Relaxed structures from a DFT study of LiNbO3 (R3c); LiNbO3-type structure, in hydrostatic tension

They can include metastable forms, forms that only their symmetry keeps from distorting, and reference structures, such as a clean host or a free molecule. Many lattices were held, and may come from another functional.

The crystal (LiNbO3), relaxed in r2SCAN with its hydrostatic tensile strain held at 0.8%:
{"group": "R3c", "cell": {"a": 5.182, "c": 13.97}, "sites": [["Li", "6a", 0, 0, 0.218], ["Nb", "6a", 0, 0, 0.4998], ["O", "18b", 0.0091, 0.382, 0.2704]]}

The crystal (LiNbO3), relaxed in r2SCAN with its hydrostatic tensile strain held at 2%:
{"group": "R3c", "cell": {"a": 5.25, "c": 14.101}, "sites": [["Li", "6a", 0, 0, 0.2829], ["Nb", "6a", 0, 0, 0.0005], ["O", "18b", 0.0554, 0.3409, 0.0626]]}

The crystal (LiNbO3), relaxed in r2SCAN with its hydrostatic tensile strain held at 4%:
{"group": "R3c", "cell": {"a": 5.368, "c": 14.299}, "sites": [["Li", "6a", 0, 0, 0.212], ["Nb", "6a", 0, 0, 0.4996], ["O", "18b", 0.0063, 0.4041, 0.2725]]}

The crystal (LiNbO3), relaxed in r2SCAN with its hydrostatic tensile strain held at 4.5%:
{"group": "R3c", "cell": {"a": 5.398, "c": 14.344}, "sites": [["Li", "6a", 0, 0, 0.2899], ["Nb", "6a", 0, 0, 0.0003], ["O", "18b", 0.0757, 0.3396, 0.0603]]}

The crystal (LiNbO3), relaxed in r2SCAN with its hydrostatic tensile strain held at 8%:
{"group": "R3c", "cell": {"a": 5.611, "c": 14.649}, "sites": [["Li", "6a", 0, 0, 0.3036], ["Nb", "6a", 0, 0, 0.4987], ["O", "18b", 0.1325, 0.3399, 0.0562]]}

The crystal (LiNbO3), relaxed in r2SCAN with its hydrostatic tensile strain held at 5%:
{"group": "R3c", "cell": {"a": 5.428, "c": 14.391}, "sites": [["Li", "6a", 0, 0, 0.2925], ["Nb", "6a", 0, 0, 0.5], ["O", "18b", 0.0817, 0.3398, 0.0595]]}

The crystal (LiNbO3), relaxed in r2SCAN with its hydrostatic tensile strain held at 5.49%:
{"group": "R3c", "cell": {"a": 5.458, "c": 14.432}, "sites": [["Li", "6a", 0, 0, 0.2055], ["Nb", "6a", 0, 0, 0.0003], ["O", "18b", 0.0065, 0.4214, 0.2744]]}

The crystal (LiNbO3), relaxed in r2SCAN with its hydrostatic tensile strain held at 7%:
{"group": "R3c", "cell": {"a": 5.55, "c": 14.564}, "sites": [["Li", "6a", 0, 0, 0.3006], ["Nb", "6a", 0, 0, 0.4991], ["O", "18b", 0.1113, 0.3401, 0.0571]]}

The crystal (LiNbO3), relaxed in r2SCAN with its hydrostatic tensile strain held at 6%:
{"group": "R3c", "cell": {"a": 5.489, "c": 14.478}, "sites": [["Li", "6a", 0, 0, 0.2035], ["Nb", "6a", 0, 0, 0.0005], ["O", "18b", 0.0065, 0.4281, 0.275]]}

The crystal (LiNbO3), relaxed in PBEsol with its hydrostatic tensile strain held at 0.8%:
{"group": "R3c", "cell": {"a": 5.181, "c": 13.914}, "sites": [["Li", "6a", 0, 0, 0.2816], ["Nb", "6a", 0, 0, 0.4993], ["O", "18b", 0.051, 0.3429, 0.0634]]}

The crystal (LiNbO3), relaxed in PBEsol with its hydrostatic tensile strain held at 2%:
{"group": "R3c", "cell": {"a": 5.249, "c": 14.043}, "sites": [["Li", "6a", 0, 0, 0.2173], ["Nb", "6a", 0, 0, 0.0004], ["O", "18b", 0.0082, 0.3915, 0.2705]]}

The crystal (LiNbO3), relaxed in PBEsol with its hydrostatic tensile strain held at 4%:
{"group": "R3c", "cell": {"a": 5.368, "c": 14.232}, "sites": [["Li", "6a", 0, 0, 0.2889], ["Nb", "6a", 0, 0, 0.4993], ["O", "18b", 0.0758, 0.3408, 0.0609]]}

The crystal (LiNbO3), relaxed in PBEsol with its hydrostatic tensile strain held at 6%:
{"group": "R3c", "cell": {"a": 5.492, "c": 14.394}, "sites": [["Li", "6a", 0, 0, 0.2025], ["Nb", "6a", 0, 0, 0.0017], ["O", "18b", 0.0079, 0.437, 0.2749]]}

The crystal (LiNbO3), relaxed in PBEsol with its hydrostatic tensile strain held at 5%:
{"group": "R3c", "cell": {"a": 5.43, "c": 14.313}, "sites": [["Li", "6a", 0, 0, 0.2932], ["Nb", "6a", 0, 0, 0.4988], ["O", "18b", 0.0882, 0.3409, 0.0597]]}

The crystal (LiNbO3), relaxed in PBEsol with its hydrostatic tensile strain held at 8%:
{"group": "R3c", "cell": {"a": 5.616, "c": 14.555}, "sites": [["Li", "6a", 0, 0, 0.1958], ["Nb", "6a", 0, 0, 0.0025], ["O", "18b", 0.0078, 0.489, 0.2769]]}

The crystal (LiNbO3), relaxed in RPBE with its hydrostatic tensile strain held at 0.8%:
{"group": "R3c", "cell": {"a": 5.296, "c": 14.278}, "sites": [["Li", "6a", 0, 0, 0.2168], ["Nb", "6a", 0, 0, 0.4985], ["O", "18b", 0.0059, 0.3878, 0.2712]]}

The crystal (LiNbO3), relaxed in RPBE with its hydrostatic tensile strain held at 2%:
{"group": "R3c", "cell": {"a": 5.364, "c": 14.422}, "sites": [["Li", "6a", 0, 0, 0.2862], ["Nb", "6a", 0, 0, 0.0016], ["O", "18b", 0.0617, 0.3381, 0.0611]]}

The crystal (LiNbO3), relaxed in RPBE with its hydrostatic tensile strain held at 4%:
{"group": "R3c", "cell": {"a": 5.483, "c": 14.631}, "sites": [["Li", "6a", 0, 0, 0.2053], ["Nb", "6a", 0, 0, 0.4992], ["O", "18b", 0.0046, 0.415, 0.2748]]}

The crystal (LiNbO3), relaxed in RPBE with its hydrostatic tensile strain held at 6%:
{"group": "R3c", "cell": {"a": 5.605, "c": 14.821}, "sites": [["Li", "6a", 0, 0, 0.1971], ["Nb", "6a", 0, 0, 0.0002], ["O", "18b", 0.0049, 0.4448, 0.2772]]}

The crystal (LiNbO3), relaxed in RPBE with its hydrostatic tensile strain held at 3%:
{"group": "R3c", "cell": {"a": 5.423, "c": 14.53}, "sites": [["Li", "6a", 0, 0, 0.29], ["Nb", "6a", 0, 0, 0.0014], ["O", "18b", 0.0703, 0.3378, 0.0599]]}

The crystal (LiNbO3), relaxed in RPBE with its hydrostatic tensile strain held at 4.74%:
{"group": "R3c", "cell": {"a": 5.528, "c": 14.701}, "sites": [["Li", "6a", 0, 0, 0.2979], ["Nb", "6a", 0, 0, 0.0004], ["O", "18b", 0.0913, 0.3381, 0.0575]]}
